Relaxed structures from a DFT study of Nb on Hf's site beside a vacancy of S in free-standing monolayer 1T-HfS2

They can include metastable forms and reference structures, such as a clean host or a free molecule. Learned potentials proposed many of the starting structures, and made any amorphous part.

A slab (Hf35NbS71, charge -1, net moment 4 μB), relaxed in r2SCAN+rVV10:
107
Lattice="21.7999 0 0 -10.8999 18.8793 0 0 0 19" pbc="T T F"
S 1.793 1.011 7.99
S 20.007 1.012 7.989
S 0 4.193 7.976
S 3.701 4.213 8.007
S 18.095 4.215 8.003
S 10.9 16.711 7.992
S 5.453 1.044 8.109
S 9.083 1.046 8.147
S 12.715 1.046 8.146
S 16.346 1.045 8.108
S 7.272 4.191 8.137
S 14.526 4.192 8.136
S -1.836 7.344 8.084
S 1.835 7.344 8.085
S 5.457 7.333 8.13
S 16.341 7.334 8.128
S -3.643 10.489 8.125
S 0 10.49 8.113
S 3.642 10.489 8.125
S 7.271 10.482 8.136
S 10.899 10.482 8.141
S 14.527 10.482 8.136
S -5.457 13.638 8.133
S -1.821 13.635 8.136
S 1.82 13.635 8.136
S 5.456 13.638 8.132
S 9.086 13.627 8.117
S 12.714 13.627 8.117
S -7.276 16.77 8.085
S -3.642 16.772 8.131
S -0.001 16.776 8.141
S 3.641 16.772 8.13
S 7.276 16.771 8.083
S 10.899 4.192 8.151
S 9.085 7.335 8.154
S 12.713 7.335 8.153
Hf 19.887 3.147 9.246
Hf 1.91 3.145 9.251
Nb 10.9 18.729 9.416
Hf 16.335 3.106 9.55
Hf 0 6.264 9.483
Hf -1.816 9.437 9.54
Hf 1.815 9.438 9.54
Hf 9.136 15.806 9.541
Hf 12.664 15.805 9.541
Hf -7.385 18.868 9.503
Hf 7.386 18.869 9.501
Hf 5.463 3.106 9.552
Hf 9.084 3.13 9.577
Hf 12.714 3.13 9.576
Hf -3.637 6.31 9.554
Hf 3.636 6.309 9.555
Hf 7.264 6.288 9.582
Hf 10.899 6.296 9.595
Hf 14.535 6.288 9.581
Hf 5.467 9.459 9.566
Hf 9.086 9.456 9.581
Hf 12.713 9.456 9.58
Hf 16.332 9.459 9.565
Hf -3.651 12.595 9.572
Hf 0 12.593 9.568
Hf 3.651 12.595 9.572
Hf 7.296 12.632 9.569
Hf 10.899 12.628 9.556
Hf 14.502 12.631 9.57
Hf -1.832 15.737 9.58
Hf 1.831 15.737 9.579
Hf -5.497 15.751 9.578
Hf 5.497 15.752 9.577
Hf -3.681 18.86 9.558
Hf 0 18.866 9.577
Hf 3.68 18.86 9.556
S 3.516 2.129 10.901
S 18.283 2.13 10.898
S -1.786 5.123 10.866
S 1.783 5.124 10.868
S 7.238 2.089 11.011
S 10.9 2.091 11.022
S 14.561 2.089 11.009
S 5.423 5.223 10.986
S 9.075 5.233 11.021
S 12.724 5.233 11.021
S 16.376 5.223 10.985
S -0.001 8.342 10.952
S -3.617 8.367 10.989
S 3.615 8.367 10.99
S 7.259 8.387 11.014
S 10.899 8.392 11.024
S 14.539 8.387 11.014
S -5.452 11.531 11.004
S -1.816 11.519 10.991
S 1.816 11.519 10.991
S 5.451 11.532 11.004
S 9.088 11.547 11.01
S 12.71 11.547 11.01
S -7.286 14.697 11.001
S -3.648 14.685 11.006
S 0 14.677 11.007
S 3.647 14.685 11.005
S 7.285 14.698 11.001
S 10.899 14.707 11.006
S -5.498 17.849 10.98
S -1.831 17.829 11.007
S 1.83 17.829 11.006
S 5.497 17.85 10.979
S -9.123 17.865 10.991
S 9.122 17.866 10.99

A slab (Hf35NbS71, charge -1, net moment 2 μB), relaxed in r2SCAN+rVV10:
107
Lattice="21.7999 0 0 -10.8999 18.8793 0 0 0 19" pbc="T T F"
S 3.799 4.267 7.944
S 18 4.267 7.94
S 10.899 16.55 7.928
S 0 4.136 8.048
S 1.704 1.037 8.133
S 5.45 1.039 8.139
S 16.349 1.038 8.137
S 20.095 1.037 8.131
S -1.842 7.356 8.082
S 1.841 7.356 8.083
S 5.485 7.353 8.138
S 16.313 7.353 8.135
S -3.65 10.498 8.144
S -0.001 10.501 8.118
S 3.648 10.498 8.145
S 9.08 13.586 8.128
S 12.718 13.586 8.128
S -7.272 16.775 8.109
S 7.271 16.775 8.108
S 9.086 1.044 8.181
S 12.711 1.044 8.18
S 7.3 4.201 8.158
S 10.899 4.195 8.169
S 14.497 4.201 8.155
S 9.093 7.336 8.181
S 12.704 7.336 8.179
S 7.277 10.476 8.154
S 10.899 10.466 8.168
S 14.521 10.476 8.153
S -5.459 13.638 8.159
S -1.822 13.64 8.163
S 1.82 13.64 8.163
S 5.457 13.638 8.159
S -3.641 16.772 8.157
S -0.001 16.775 8.175
S 3.639 16.772 8.156
Hf 2.072 3.261 9.198
Hf 19.726 3.261 9.194
Nb 10.899 18.471 9.346
Hf -0.001 6.283 9.466
Hf -1.817 9.45 9.542
Hf 1.815 9.45 9.543
Hf -7.386 18.854 9.544
Hf 7.384 18.854 9.543
Hf 5.537 3.111 9.571
Hf 9.105 3.132 9.611
Hf 12.693 3.132 9.61
Hf 16.262 3.111 9.568
Hf 7.284 6.298 9.618
Hf 10.899 6.298 9.633
Hf 14.514 6.298 9.615
Hf 3.683 6.374 9.559
Hf 18.115 6.374 9.555
Hf 9.091 9.448 9.616
Hf 12.707 9.448 9.615
Hf 5.482 9.481 9.59
Hf 16.316 9.481 9.588
Hf -3.649 12.598 9.595
Hf -0.001 12.598 9.593
Hf 3.648 12.598 9.595
Hf 7.298 12.624 9.598
Hf 10.899 12.6 9.582
Hf 14.5 12.624 9.597
Hf -5.496 15.743 9.601
Hf -1.83 15.735 9.614
Hf 1.829 15.735 9.613
Hf 5.494 15.743 9.6
Hf 9.126 15.749 9.553
Hf 12.672 15.749 9.553
Hf -3.672 18.854 9.582
Hf -0.001 18.861 9.612
Hf 3.671 18.854 9.58
S -1.813 5.131 10.839
S 1.81 5.132 10.842
S 3.534 2.164 10.887
S 18.264 2.164 10.883
S 5.429 5.234 10.996
S 16.369 5.233 10.992
S -0.001 8.331 10.952
S -3.615 8.375 11.014
S 3.613 8.376 11.017
S 7.258 8.39 11.046
S 14.541 8.389 11.044
S -5.447 11.531 11.034
S -1.816 11.513 11.011
S 1.814 11.514 11.012
S 5.445 11.531 11.036
S 9.086 11.54 11.042
S 12.712 11.54 11.042
S -7.283 14.686 11.033
S -3.652 14.684 11.035
S -0.001 14.674 11.045
S 3.65 14.685 11.035
S 7.281 14.686 11.033
S 10.899 14.674 11.025
S -9.142 17.823 10.997
S -1.835 17.828 11.042
S 1.834 17.828 11.041
S 9.14 17.824 10.996
S -5.507 17.851 11.009
S 5.505 17.851 11.008
S 7.247 2.087 11.053
S 10.9 2.083 11.061
S 14.552 2.087 11.051
S 9.077 5.23 11.06
S 12.722 5.231 11.059
S 10.9 8.388 11.072

A slab (Hf35NbS71, charge -1, net moment 4 μB), relaxed in HSE06:
107
Lattice="21.8967 0 0 -10.9484 18.9631 0 0 0 19" pbc="T T F"
S 1.796 1.015 7.987
S 20.1 1.016 7.989
S 0 4.226 7.964
S 3.723 4.242 7.999
S 18.17 4.244 7.998
S 10.948 16.761 7.984
S 5.476 1.049 8.113
S 16.421 1.05 8.117
S 7.306 4.216 8.142
S 14.591 4.216 8.143
S -1.844 7.386 8.096
S 1.843 7.386 8.096
S 5.483 7.373 8.143
S 16.413 7.374 8.144
S 0 10.543 8.139
S 9.121 13.685 8.137
S 12.776 13.684 8.137
S -7.307 16.844 8.099
S 7.308 16.846 8.101
S 9.125 1.051 8.155
S 12.773 1.05 8.155
S 10.948 4.216 8.159
S 9.126 7.372 8.17
S 12.77 7.372 8.171
S -3.658 10.541 8.153
S 3.658 10.541 8.152
S 7.302 10.531 8.162
S 10.948 10.527 8.162
S 14.594 10.531 8.162
S -5.479 13.701 8.162
S -1.828 13.696 8.166
S 1.829 13.696 8.167
S 5.48 13.701 8.162
S -3.659 16.842 8.152
S 0.001 16.847 8.162
S 3.66 16.843 8.152
Hf 1.918 3.158 9.226
Hf 19.974 3.163 9.223
Nb 10.95 18.793 9.412
Hf 5.486 3.119 9.543
Hf 16.41 3.119 9.547
Hf 0 6.291 9.483
Hf 9.193 15.898 9.548
Hf 12.705 15.898 9.546
Hf -7.44 18.953 9.503
Hf 7.442 18.956 9.507
Hf 9.124 3.145 9.577
Hf 12.772 3.145 9.577
Hf -3.651 6.339 9.556
Hf 3.65 6.337 9.555
Hf 7.295 6.318 9.591
Hf 10.948 6.326 9.605
Hf 14.601 6.318 9.592
Hf -1.823 9.482 9.56
Hf 1.823 9.482 9.559
Hf 5.491 9.503 9.585
Hf 9.126 9.501 9.599
Hf 12.77 9.501 9.6
Hf 16.405 9.504 9.585
Hf -3.668 12.655 9.6
Hf 0 12.653 9.595
Hf 3.669 12.655 9.6
Hf 7.332 12.695 9.593
Hf 10.948 12.69 9.563
Hf 14.565 12.694 9.593
Hf -5.527 15.825 9.603
Hf -1.841 15.81 9.601
Hf 1.841 15.81 9.602
Hf 5.528 15.826 9.602
Hf -3.702 18.945 9.56
Hf 3.703 18.945 9.563
Hf 0 18.952 9.583
S 3.525 2.149 10.884
S 18.374 2.151 10.885
S -1.792 5.14 10.856
S 1.791 5.141 10.856
S 7.268 2.103 11.004
S 10.948 2.105 11.02
S 14.628 2.104 11.006
S 5.444 5.244 10.982
S 16.453 5.245 10.984
S 9.115 5.255 11.024
S 12.781 5.255 11.024
S -3.632 8.4 10.999
S 0 8.374 10.961
S 3.632 8.399 10.998
S 7.292 8.422 11.026
S 10.948 8.427 11.036
S 14.605 8.423 11.027
S -5.477 11.582 11.024
S -1.824 11.57 11.013
S 1.824 11.569 11.012
S 5.477 11.582 11.023
S 9.134 11.6 11.023
S 12.763 11.6 11.023
S 0 14.748 11.027
S -7.324 14.768 11.013
S -3.663 14.755 11.026
S 3.664 14.756 11.026
S 7.324 14.768 11.014
S 10.949 14.777 11.011
S -9.154 17.946 10.999
S -5.525 17.941 10.983
S -1.84 17.918 11.012
S 1.839 17.918 11.013
S 5.525 17.941 10.985
S 9.157 17.946 11

A slab (Hf35NbS71, charge -1), relaxed in HSE06:
107
Lattice="21.8967 0 0 -10.9484 18.9631 0 0 0 19" pbc="T T F"
S 3.809 4.278 7.926
S 11.051 16.655 7.857
S 18.08 4.281 7.973
S 5.47 1.041 8.117
S 16.427 1.046 8.149
S -0.024 4.15 8.061
S 7.327 4.213 8.136
S -1.857 7.376 8.099
S 1.841 7.381 8.083
S 5.5 7.381 8.121
S 16.391 7.376 8.146
S -3.665 10.535 8.146
S -0.002 10.542 8.119
S 3.661 10.546 8.131
S 7.308 10.536 8.13
S 10.954 10.498 8.131
S 12.788 13.64 8.109
S 1.831 13.697 8.15
S 9.135 13.671 8.078
S -7.301 16.836 8.111
S -3.661 16.837 8.148
S 7.28 16.858 8.103
S 1.652 1.004 8.166
S 9.118 1.041 8.162
S 12.768 1.045 8.167
S 20.214 1.03 8.232
S 10.947 4.208 8.163
S 14.569 4.212 8.162
S 9.131 7.36 8.155
S 12.767 7.36 8.173
S 14.593 10.52 8.15
S -5.483 13.688 8.152
S -1.829 13.692 8.153
S 5.485 13.715 8.15
S -0.001 16.842 8.16
S 3.665 16.843 8.16
Hf 2.066 3.248 9.154
Hf 19.798 3.27 9.239
Nb 10.789 18.451 9.421
Hf 5.553 3.114 9.545
Hf -0.001 6.307 9.468
Hf 3.697 6.4 9.541
Hf -1.819 9.497 9.541
Hf 1.831 9.503 9.535
Hf 10.92 12.696 9.523
Hf 9.262 15.971 9.515
Hf -7.438 18.934 9.487
Hf 9.141 3.136 9.58
Hf 12.751 3.132 9.589
Hf 16.335 3.09 9.584
Hf 7.314 6.333 9.588
Hf 10.944 6.334 9.608
Hf 14.573 6.319 9.617
Hf 18.187 6.399 9.578
Hf 9.127 9.517 9.567
Hf 12.752 9.508 9.599
Hf 16.382 9.523 9.587
Hf 5.519 9.551 9.56
Hf -3.666 12.658 9.588
Hf 0.012 12.662 9.583
Hf 3.69 12.674 9.587
Hf 14.559 12.678 9.595
Hf 7.369 12.755 9.565
Hf -5.546 15.807 9.586
Hf -1.839 15.8 9.595
Hf 1.863 15.804 9.595
Hf 5.582 15.825 9.626
Hf 12.66 15.784 9.555
Hf -3.693 18.919 9.562
Hf 0.009 18.931 9.582
Hf 3.714 18.92 9.568
Hf 7.466 18.88 9.583
S 3.548 2.172 10.848
S 1.828 5.132 10.815
S 18.325 2.184 10.907
S -1.822 5.163 10.859
S 0.005 8.37 10.944
S -9.219 17.891 10.93
S 7.277 2.093 11.015
S 10.938 2.092 11.033
S 14.594 2.089 11.04
S 5.451 5.252 10.964
S 9.112 5.252 11.024
S 12.763 5.25 11.038
S 16.433 5.259 10.997
S -3.633 8.422 11.007
S 3.638 8.414 10.983
S 7.294 8.431 11.007
S 10.935 8.428 11.031
S 14.597 8.429 11.031
S -5.471 11.58 11.025
S -1.819 11.566 10.998
S 1.826 11.565 10.994
S 5.487 11.589 11.004
S 9.129 11.593 10.997
S 12.759 11.587 11.01
S -7.318 14.743 11.025
S -3.665 14.748 11.015
S -0.002 14.74 11.018
S 3.657 14.743 11.026
S 10.941 14.699 11.014
S 7.336 14.761 11.029
S -5.548 17.933 10.982
S -1.849 17.907 11.015
S 1.831 17.906 11.021
S 5.504 17.921 11.027
S 9.112 17.912 11.143

A slab (Hf35NbS71, charge -1, net moment 2 μB), relaxed in HSE06:
107
Lattice="21.8967 0 0 -10.9484 18.9631 0 0 0 19" pbc="T T F"
S -0.001 4.257 7.949
S 3.712 4.249 8.022
S 18.184 4.249 8.026
S 10.947 16.701 7.981
S 1.758 1.007 8.055
S 20.137 1.007 8.056
S 5.461 1.051 8.144
S 16.437 1.051 8.149
S -1.848 7.4 8.094
S 1.847 7.401 8.092
S 0 10.554 8.138
S -7.313 16.849 8.12
S 7.313 16.849 8.123
S 9.121 1.053 8.178
S 12.778 1.053 8.18
S 7.298 4.212 8.163
S 10.949 4.213 8.181
S 14.6 4.211 8.167
S 5.486 7.378 8.151
S 9.127 7.369 8.185
S 12.771 7.368 8.186
S 16.411 7.377 8.154
S -3.662 10.548 8.155
S 3.662 10.548 8.154
S 7.304 10.529 8.173
S 10.949 10.521 8.178
S 14.593 10.529 8.173
S -5.483 13.703 8.168
S -1.83 13.706 8.17
S 1.831 13.706 8.17
S 5.483 13.704 8.17
S 9.124 13.673 8.153
S 12.772 13.672 8.152
S -3.662 16.851 8.165
S 0.001 16.857 8.176
S 3.663 16.852 8.168
Hf 1.89 3.179 9.254
Hf 20.007 3.179 9.257
Nb 10.947 18.678 9.418
Hf 0 6.312 9.475
Hf -7.445 18.952 9.538
Hf 7.446 18.952 9.541
Hf 5.474 3.125 9.572
Hf 9.121 3.148 9.6
Hf 12.776 3.148 9.602
Hf 16.423 3.126 9.577
Hf -3.644 6.34 9.559
Hf 3.644 6.339 9.556
Hf 7.292 6.319 9.603
Hf 10.948 6.324 9.623
Hf 14.606 6.319 9.606
Hf -5.488 9.503 9.595
Hf -1.823 9.492 9.56
Hf 1.824 9.492 9.56
Hf 5.488 9.502 9.594
Hf 9.125 9.496 9.613
Hf 12.772 9.496 9.613
Hf -3.668 12.658 9.602
Hf 0 12.66 9.594
Hf 3.669 12.658 9.603
Hf 7.331 12.688 9.604
Hf 10.949 12.678 9.587
Hf 14.566 12.688 9.603
Hf -5.527 15.825 9.609
Hf -1.842 15.815 9.61
Hf 1.842 15.815 9.612
Hf 5.527 15.825 9.612
Hf 9.186 15.874 9.57
Hf 12.71 15.874 9.569
Hf -3.707 18.949 9.585
Hf 3.707 18.949 9.588
Hf 0 18.956 9.604
S 3.508 2.158 10.907
S 18.39 2.158 10.911
S -1.779 5.168 10.87
S 1.781 5.167 10.868
S 7.262 2.108 11.027
S 10.948 2.108 11.042
S 14.634 2.108 11.031
S 5.436 5.255 10.997
S 9.112 5.258 11.041
S 12.784 5.259 11.042
S 16.461 5.255 11.001
S -3.627 8.407 11.003
S 0 8.388 10.959
S 3.627 8.406 11.002
S 7.288 8.422 11.038
S 14.609 8.423 11.04
S -5.473 11.584 11.031
S -1.823 11.578 11.014
S 1.823 11.578 11.014
S 5.473 11.583 11.032
S 9.129 11.592 11.041
S 12.768 11.593 11.04
S -7.317 14.759 11.027
S -3.664 14.758 11.032
S 0 14.752 11.033
S 3.664 14.757 11.034
S 7.318 14.758 11.029
S 10.949 14.759 11.036
S -9.159 17.919 11.026
S -5.528 17.936 11.005
S -1.842 17.92 11.03
S 1.841 17.919 11.032
S 5.528 17.936 11.008
S 9.16 17.918 11.029
S 10.948 8.425 11.051

A slab (Hf35NbS71, charge -2, net moment 1 μB), relaxed in r2SCAN+rVV10:
107
Lattice="21.7999 0 0 -10.8999 18.8793 0 0 0 19" pbc="T T F"
S 10.9 16.553 7.926
S 3.794 4.265 7.952
S 18.005 4.265 7.952
S 1.706 1.037 8.137
S 5.449 1.04 8.141
S 16.351 1.04 8.141
S 20.095 1.038 8.137
S 0 4.136 8.054
S 7.299 4.198 8.147
S 14.501 4.198 8.146
S 5.481 7.35 8.137
S -1.843 7.353 8.085
S 1.843 7.353 8.085
S 16.318 7.35 8.137
S -3.648 10.495 8.132
S 0 10.5 8.116
S 3.648 10.494 8.132
S 7.275 10.476 8.148
S 14.524 10.476 8.148
S 9.082 13.587 8.123
S 12.718 13.587 8.123
S -7.27 16.776 8.105
S 7.271 16.777 8.105
S 9.086 1.042 8.178
S 12.714 1.042 8.178
S 10.9 4.193 8.167
S 9.092 7.333 8.172
S 12.707 7.333 8.172
S 10.9 10.463 8.155
S -5.458 13.636 8.152
S -1.82 13.638 8.156
S 1.82 13.638 8.156
S 5.458 13.636 8.152
S -3.64 16.773 8.152
S 0 16.777 8.161
S 3.64 16.773 8.152
Hf 2.072 3.258 9.211
Hf 19.727 3.258 9.21
Nb 10.9 18.47 9.352
Hf 0 6.291 9.471
Hf -1.815 9.449 9.543
Hf 1.815 9.449 9.543
Hf -7.38 18.854 9.547
Hf 7.38 18.854 9.547
Hf 5.543 3.115 9.577
Hf 9.107 3.132 9.612
Hf 12.693 3.132 9.611
Hf 16.257 3.115 9.577
Hf 7.287 6.294 9.614
Hf 10.9 6.295 9.629
Hf 14.513 6.294 9.614
Hf 3.684 6.371 9.565
Hf 18.115 6.371 9.564
Hf 9.091 9.442 9.608
Hf 12.709 9.442 9.608
Hf 5.482 9.476 9.586
Hf 16.318 9.476 9.586
Hf -3.646 12.595 9.589
Hf 0 12.597 9.585
Hf 3.646 12.595 9.589
Hf 7.297 12.62 9.591
Hf 10.9 12.591 9.576
Hf 14.502 12.62 9.592
Hf -5.488 15.739 9.596
Hf -1.827 15.735 9.608
Hf 1.827 15.735 9.608
Hf 5.488 15.739 9.595
Hf 9.127 15.748 9.551
Hf 12.673 15.748 9.551
Hf -3.67 18.855 9.584
Hf 0 18.863 9.61
Hf 3.669 18.856 9.584
S 3.536 2.161 10.9
S 18.264 2.161 10.899
S -1.81 5.133 10.85
S 1.81 5.132 10.851
S 5.432 5.233 11.004
S 16.367 5.234 11.004
S 0 8.334 10.966
S -3.618 8.377 11.018
S 3.617 8.377 11.018
S -5.448 11.531 11.03
S -1.815 11.515 11.011
S 1.815 11.516 11.01
S 5.448 11.531 11.03
S 9.086 11.537 11.037
S 12.714 11.537 11.038
S -7.282 14.683 11.029
S -3.649 14.682 11.038
S 0 14.672 11.042
S 3.649 14.682 11.038
S 7.281 14.684 11.029
S 10.9 14.67 11.023
S -9.14 17.819 11
S -5.504 17.847 11.01
S -1.834 17.827 11.041
S 1.834 17.827 11.041
S 5.504 17.847 11.009
S 9.14 17.819 11
S 7.251 2.082 11.056
S 10.9 2.082 11.074
S 14.549 2.082 11.056
S 9.081 5.23 11.06
S 12.719 5.23 11.059
S 7.26 8.388 11.05
S 10.9 8.386 11.065
S 14.54 8.388 11.05

A slab (Hf35NbS71, charge -2, net moment 3 μB), relaxed in r2SCAN+rVV10:
107
Lattice="21.7999 0 0 -10.8999 18.8793 0 0 0 19" pbc="T T F"
S 1.794 1.012 7.981
S 20.004 1.013 7.98
S -0.001 4.189 7.971
S 3.7 4.211 7.986
S 18.098 4.212 7.986
S 10.899 16.708 7.978
S 5.454 1.04 8.098
S 9.084 1.043 8.14
S 12.714 1.043 8.14
S 16.345 1.04 8.098
S 7.274 4.191 8.126
S 10.899 4.191 8.131
S 14.524 4.191 8.126
S -1.834 7.345 8.074
S 1.832 7.345 8.073
S 5.458 7.334 8.116
S 9.085 7.335 8.143
S 12.713 7.335 8.143
S 16.34 7.334 8.116
S -3.643 10.49 8.12
S -0.001 10.489 8.099
S 3.641 10.49 8.12
S 7.271 10.48 8.123
S 10.899 10.482 8.137
S 14.527 10.48 8.123
S -5.457 13.636 8.128
S -1.822 13.632 8.132
S 1.82 13.632 8.132
S 5.456 13.636 8.128
S 9.085 13.624 8.111
S 12.714 13.624 8.111
S -7.276 16.768 8.077
S -3.641 16.769 8.121
S -0.001 16.773 8.136
S 3.64 16.77 8.121
S 7.274 16.768 8.077
Hf 1.915 3.148 9.248
Hf 19.883 3.148 9.247
Nb 10.898 18.726 9.407
Hf 5.466 3.107 9.538
Hf 16.332 3.107 9.538
Hf -3.639 6.309 9.542
Hf -0.001 6.261 9.474
Hf 3.637 6.309 9.541
Hf -1.817 9.431 9.534
Hf 1.815 9.431 9.534
Hf 9.136 15.804 9.534
Hf 12.663 15.804 9.534
Hf -7.385 18.868 9.493
Hf 7.384 18.868 9.494
Hf 9.086 3.132 9.57
Hf 12.712 3.132 9.57
Hf 7.264 6.286 9.573
Hf 10.899 6.293 9.587
Hf 14.535 6.287 9.573
Hf 9.086 9.45 9.575
Hf 12.712 9.45 9.576
Hf 5.466 9.454 9.559
Hf 16.332 9.455 9.559
Hf -3.651 12.59 9.568
Hf -0.001 12.587 9.564
Hf 3.649 12.59 9.567
Hf 7.296 12.625 9.566
Hf 10.899 12.624 9.552
Hf 14.502 12.625 9.566
Hf -5.497 15.748 9.572
Hf -1.831 15.734 9.575
Hf 1.829 15.734 9.575
Hf 5.495 15.748 9.572
Hf -3.679 18.861 9.552
Hf -0.001 18.866 9.573
Hf 3.678 18.861 9.551
S 3.521 2.125 10.892
S 18.278 2.126 10.892
S -1.787 5.124 10.862
S 1.785 5.124 10.862
S -0.001 8.336 10.946
S 7.236 2.089 11.01
S 10.899 2.088 11.017
S 14.562 2.089 11.01
S 5.424 5.22 10.975
S 9.074 5.231 11.016
S 12.724 5.231 11.016
S 16.374 5.221 10.976
S -3.617 8.361 10.992
S 3.616 8.361 10.992
S 7.259 8.382 11.008
S 10.899 8.387 11.029
S 14.539 8.382 11.008
S -5.452 11.527 11.002
S -1.818 11.515 10.989
S 1.816 11.515 10.989
S 5.451 11.527 11.002
S 9.089 11.543 11.007
S 12.709 11.544 11.007
S -7.287 14.695 11.002
S -3.649 14.683 11.003
S -0.001 14.673 11.011
S 3.647 14.683 11.003
S 7.285 14.695 11.002
S 10.899 14.704 11.001
S -5.499 17.849 10.974
S -1.831 17.828 11.003
S 1.83 17.828 11.003
S 5.498 17.849 10.973
S -9.123 17.865 10.982
S 9.121 17.865 10.984

A slab (Hf35NbS71, charge -2, net moment 3 μB), relaxed in r2SCAN+rVV10:
107
Lattice="21.7999 0 0 -10.8999 18.8793 0 0 0 19" pbc="T T F"
S 3.798 4.267 7.946
S 18.004 4.267 7.945
S 10.902 16.551 7.924
S 1.707 1.042 8.141
S 5.452 1.04 8.148
S 16.351 1.041 8.145
S 20.096 1.042 8.144
S 0.001 4.138 8.06
S -1.839 7.358 8.084
S 1.84 7.358 8.084
S 5.485 7.355 8.132
S 16.317 7.356 8.131
S -3.647 10.501 8.142
S 0.001 10.501 8.109
S 3.649 10.5 8.14
S 7.279 10.478 8.145
S 14.524 10.478 8.146
S 9.081 13.59 8.124
S 12.722 13.589 8.124
S -7.269 16.778 8.113
S 7.273 16.779 8.111
S 9.088 1.047 8.188
S 12.713 1.047 8.186
S 7.302 4.202 8.16
S 10.9 4.196 8.167
S 14.499 4.203 8.158
S 9.095 7.338 8.175
S 12.706 7.338 8.176
S 10.901 10.468 8.159
S -5.456 13.641 8.157
S -1.821 13.642 8.16
S 1.822 13.642 8.158
S 5.459 13.641 8.154
S -3.639 16.776 8.158
S 0 16.779 8.177
S 3.641 16.776 8.155
Hf 2.076 3.267 9.212
Hf 19.725 3.267 9.213
Nb 10.902 18.469 9.353
Hf 0.001 6.286 9.475
Hf -1.816 9.446 9.544
Hf 1.817 9.446 9.544
Hf 5.542 3.118 9.581
Hf 9.108 3.142 9.621
Hf 12.693 3.143 9.619
Hf 16.259 3.119 9.579
Hf 7.287 6.303 9.617
Hf 10.901 6.3 9.633
Hf 14.515 6.303 9.617
Hf -3.684 6.378 9.562
Hf 3.685 6.378 9.563
Hf 9.094 9.444 9.611
Hf 12.708 9.445 9.612
Hf 5.483 9.476 9.586
Hf 16.319 9.476 9.587
Hf -3.647 12.592 9.592
Hf 0.001 12.59 9.587
Hf 3.649 12.593 9.589
Hf 7.3 12.618 9.591
Hf 10.901 12.595 9.576
Hf 14.502 12.618 9.593
Hf -5.494 15.74 9.604
Hf -1.827 15.733 9.614
Hf 1.829 15.733 9.611
Hf 5.497 15.741 9.6
Hf 9.132 15.749 9.554
Hf 12.67 15.749 9.554
Hf -7.383 18.855 9.552
Hf -3.668 18.858 9.59
Hf 0.002 18.866 9.619
Hf 3.671 18.859 9.587
Hf 7.385 18.856 9.551
S 3.541 2.163 10.897
S 18.259 2.164 10.896
S -1.81 5.136 10.854
S 1.812 5.136 10.854
S 5.434 5.235 11
S 16.368 5.235 10.999
S 0.001 8.335 10.959
S -3.615 8.376 11.027
S 3.617 8.377 11.027
S 7.262 8.39 11.047
S 14.54 8.39 11.048
S -5.445 11.531 11.035
S -1.814 11.515 11.012
S 1.817 11.515 11.011
S 5.447 11.532 11.033
S 9.088 11.54 11.039
S 12.713 11.54 11.04
S -7.281 14.683 11.037
S -3.649 14.683 11.036
S 0.002 14.671 11.047
S 3.651 14.683 11.032
S 7.283 14.683 11.035
S 10.901 14.669 11.025
S -9.138 17.821 11.005
S -5.505 17.85 11.016
S -1.833 17.826 11.048
S 1.836 17.826 11.046
S 5.506 17.849 11.013
S 9.141 17.823 11.003
S 7.249 2.088 11.068
S 10.901 2.082 11.069
S 14.552 2.088 11.065
S 9.078 5.233 11.068
S 12.724 5.233 11.067
S 10.901 8.388 11.076
